Relaxed structures from a DFT study of PO adsorbed on Rh(111)

They can include metastable forms and reference structures, such as a clean host or a free molecule. Learned potentials proposed many of the starting structures, and made any amorphous part.

A slab (OPRh64), relaxed in rev-vdW-DF2 with the first 32 atoms held:
66
Lattice="10.7803 0 0 -5.3901 9.336 0 0 0 22.5" pbc="T T F"
Rh 0 1.556 6
Rh 2.695 1.556 6
Rh 5.39 1.556 6
Rh 8.085 1.556 6
Rh -1.347 3.89 6
Rh 1.347 3.89 6
Rh 4.043 3.89 6
Rh 6.738 3.89 6
Rh -2.695 6.224 6
Rh 0 6.224 6
Rh 2.695 6.224 6
Rh 5.39 6.224 6
Rh -4.043 8.558 6
Rh -1.348 8.558 6
Rh 1.348 8.558 6
Rh 4.043 8.558 6
Rh 1.347 0.778 8.2
Rh 4.043 0.778 8.2
Rh 6.738 0.778 8.2
Rh 9.433 0.778 8.2
Rh 0 3.112 8.2
Rh 2.695 3.112 8.2
Rh 5.39 3.112 8.2
Rh 8.085 3.112 8.2
Rh -1.347 5.446 8.2
Rh 1.347 5.446 8.2
Rh 4.043 5.446 8.2
Rh 6.738 5.446 8.2
Rh -2.695 7.78 8.2
Rh 0 7.78 8.2
Rh 2.695 7.78 8.2
Rh 5.39 7.78 8.2
Rh 2.69 0.003 10.369
Rh 5.394 0.006 10.366
Rh 8.079 0.004 10.379
Rh 10.768 0.005 10.365
Rh 1.337 2.334 10.367
Rh 4.044 2.333 10.367
Rh 6.735 2.328 10.366
Rh 9.428 2.327 10.369
Rh -0.006 4.672 10.366
Rh 2.69 4.677 10.367
Rh 5.385 4.671 10.369
Rh 8.08 4.668 10.365
Rh -1.35 7.006 10.365
Rh 1.351 7.01 10.369
Rh 4.032 7.01 10.365
Rh 6.73 7.006 10.364
Rh 0.018 1.575 12.531
Rh 2.684 1.56 12.531
Rh 5.35 1.579 12.531
Rh -1.354 3.903 12.535
Rh 1.341 3.894 12.529
Rh 4.033 3.897 12.531
Rh 6.729 3.904 12.534
Rh -2.703 6.228 12.527
Rh -0.015 6.223 12.535
Rh 2.687 6.199 12.531
Rh 5.386 6.221 12.536
Rh -4.042 8.563 12.535
Rh -1.364 8.559 12.534
Rh 8.074 1.628 12.61
Rh 1.28 8.532 12.61
Rh 4.098 8.526 12.611
P 8.081 0.002 14.174
O 8.079 0.004 15.658

A slab (OPRh64), relaxed in rev-vdW-DF2 with the first 32 atoms held:
66
Lattice="10.7803 0 0 -5.3901 9.336 0 0 0 22.5" pbc="T T F"
Rh 0 1.556 6
Rh 2.695 1.556 6
Rh 5.39 1.556 6
Rh 8.085 1.556 6
Rh -1.347 3.89 6
Rh 1.347 3.89 6
Rh 4.043 3.89 6
Rh 6.738 3.89 6
Rh -2.695 6.224 6
Rh 0 6.224 6
Rh 2.695 6.224 6
Rh 5.39 6.224 6
Rh -4.043 8.558 6
Rh -1.348 8.558 6
Rh 1.348 8.558 6
Rh 4.043 8.558 6
Rh 1.347 0.778 8.2
Rh 4.043 0.778 8.2
Rh 6.738 0.778 8.2
Rh 9.433 0.778 8.2
Rh 0 3.112 8.2
Rh 2.695 3.112 8.2
Rh 5.39 3.112 8.2
Rh 8.085 3.112 8.2
Rh -1.347 5.446 8.2
Rh 1.347 5.446 8.2
Rh 4.043 5.446 8.2
Rh 6.738 5.446 8.2
Rh -2.695 7.78 8.2
Rh 0 7.78 8.2
Rh 2.695 7.78 8.2
Rh 5.39 7.78 8.2
Rh 2.684 0.005 10.367
Rh 5.392 0.003 10.366
Rh 8.087 0.007 10.378
Rh 10.769 0.006 10.374
Rh 1.344 2.337 10.357
Rh 4.038 2.338 10.368
Rh 6.73 2.338 10.354
Rh 9.427 2.329 10.378
Rh -0.007 4.665 10.368
Rh 2.691 4.67 10.367
Rh 5.384 4.67 10.368
Rh 8.083 4.665 10.366
Rh -1.354 7.006 10.36
Rh 1.347 7.01 10.368
Rh 4.038 7.004 10.357
Rh 6.728 7.009 10.367
Rh 2.688 1.561 12.53
Rh 5.379 1.56 12.529
Rh -1.358 3.927 12.541
Rh 1.341 3.895 12.528
Rh 4.034 3.895 12.532
Rh 6.729 3.898 12.529
Rh -2.703 6.228 12.526
Rh -0.007 6.228 12.527
Rh 2.687 6.227 12.528
Rh 5.382 6.228 12.53
Rh -4.022 8.546 12.542
Rh 1.31 8.549 12.541
Rh -1.355 8.563 12.526
Rh 0.034 1.58 12.622
Rh 8.029 1.589 12.632
Rh 4.039 8.516 12.622
P 9.422 0.784 14.214
O 9.421 0.785 15.698
